Relaxed surfaces of HfGeAl2 (I4/mmm)

Miller indices refer to the conventional cell with roughly a = 3.9 Å, c = 9.1 Å. A slab's termination, or an adsorbate's site, needn't be the most stable one. Unless it was free, the lattice is the bulk crystal's, which may come from another functional.

A (112) slab (14 Al, 7 Ge and 7 Hf atoms), relaxed in r2SCAN:
28
Lattice="5.2882 0 0 0 5.4619 0 0 0 29.0315" pbc="T T F"
Ge 4.883 2.731 7.081
Al 2.511 1.352 7.429
Al 2.511 4.11 7.429
Hf 5.137 0 7.564
Ge 3.647 0 9.729
Al 1.144 1.378 9.778
Hf 3.812 2.731 9.836
Al 1.144 4.084 9.778
Ge 2.379 2.731 12.124
Hf 2.447 0 12.177
Al 5.082 1.36 12.158
Al 5.082 4.102 12.158
Ge 1.057 0 14.516
Al 3.701 1.373 14.516
Hf 1.057 2.731 14.516
Al 3.701 4.089 14.516
Hf 4.956 0 16.854
Al 2.321 1.36 16.873
Ge 5.024 2.731 16.907
Al 2.321 4.102 16.873
Hf 3.59 2.731 19.195
Ge 3.756 0 19.303
Al 0.971 1.378 19.253
Al 0.971 4.084 19.253
Hf 2.265 0 21.467
Al 4.891 1.352 21.603
Al 4.891 4.11 21.603
Ge 2.52 2.731 21.95

A (001) slab (6 Al, 3 Ge and 3 Hf atoms), relaxed in r2SCAN with the first 4 atoms held:
12
Lattice="3.8621 0 0 0 3.8621 0 0 0 26.321" pbc="T T F"
Ge 0 0 12.028
Hf 1.931 1.931 12.028
Al 1.931 0 14.293
Al 0 1.931 14.293
Ge 1.931 1.931 7.181
Hf 0 0 7.49
Al 1.931 0 9.728
Al 0 1.931 9.728
Hf 0 0 16.545
Ge 1.931 1.931 16.807
Al 1.931 0 18.929
Al 0 1.931 18.929

A (110) slab (24 Al, 12 Ge and 12 Hf atoms), relaxed in r2SCAN:
48
Lattice="5.4619 0 0 0 9.0568 0 0 0 31.3856" pbc="T T F"
Al 1.365 2.264 7.727
Al 4.096 2.264 7.727
Ge 0 4.698 8.643
Ge 2.731 8.887 8.643
Hf 0 0.075 8.984
Hf 2.731 4.453 8.984
Al 1.365 6.793 9.989
Al 4.096 6.793 9.989
Al 1.365 2.264 10.329
Al 4.096 2.264 10.329
Hf 2.731 0.002 11.636
Hf 0 4.526 11.636
Ge 2.731 4.565 11.619
Ge 0 9.02 11.619
Al 1.365 6.793 12.875
Al 4.096 6.793 12.875
Al 1.365 2.264 13.007
Al 4.096 2.264 13.007
Hf 0 0.003 14.342
Ge 0 4.543 14.325
Hf 2.731 4.526 14.342
Ge 2.731 9.042 14.325
Al 1.365 2.264 15.731
Al 4.096 2.264 15.731
Al 1.365 6.793 15.654
Al 4.096 6.793 15.654
Hf 0 4.531 17.043
Hf 2.731 9.054 17.043
Ge 0 0.015 17.061
Ge 2.731 4.514 17.061
Al 1.365 6.793 18.379
Al 4.096 6.793 18.379
Al 1.365 2.264 18.511
Al 4.096 2.264 18.511
Hf 2.731 4.531 19.75
Hf 0 9.054 19.75
Ge 2.731 0.037 19.767
Ge 0 4.492 19.767
Al 1.365 6.793 21.057
Al 4.096 6.793 21.057
Al 1.365 2.264 21.397
Al 4.096 2.264 21.397
Hf 0 4.604 22.402
Hf 2.731 8.982 22.402
Ge 0 0.17 22.743
Ge 2.731 4.358 22.743
Al 1.365 6.793 23.659
Al 4.096 6.793 23.659

A (101) slab (16 Al, 8 Ge and 8 Hf atoms), relaxed in r2SCAN:
32
Lattice="5.2882 0 0 -2.4675 7.1908 0 0 0 29.2104" pbc="T T F"
Ge 2.127 5.381 7.75
Al 2.69 2.981 8.35
Al -1.225 6.83 8.424
Hf 3.792 0.519 9.309
Hf -0.038 4.232 9.296
Al 1.106 1.689 10.056
Al 2.573 5.182 10.274
Ge 3.805 2.667 10.971
Ge -0.089 6.25 11.035
Al 5.095 0.11 11.931
Al 1.177 3.657 11.941
Hf 2.453 1.131 12.817
Hf -1.431 4.693 12.848
Al -0.191 2.151 13.725
Al 1.217 5.745 13.697
Ge 2.468 3.171 14.625
Ge -1.411 6.786 14.585
Al 3.715 0.615 15.486
Al -0.16 4.212 15.513
Hf 1.071 1.635 16.394
Hf 2.488 5.264 16.362
Al 3.718 2.656 17.279
Al -0.12 6.3 17.27
Ge 5.008 0.099 18.239
Ge 1.146 3.707 18.175
Al -1.516 4.775 18.936
Al 2.418 1.077 19.155
Hf -0.268 2.247 19.901
Hf 1.095 5.725 19.914
Al 2.282 3.127 20.786
Al -1.633 6.975 20.86
Ge -1.07 4.576 21.46
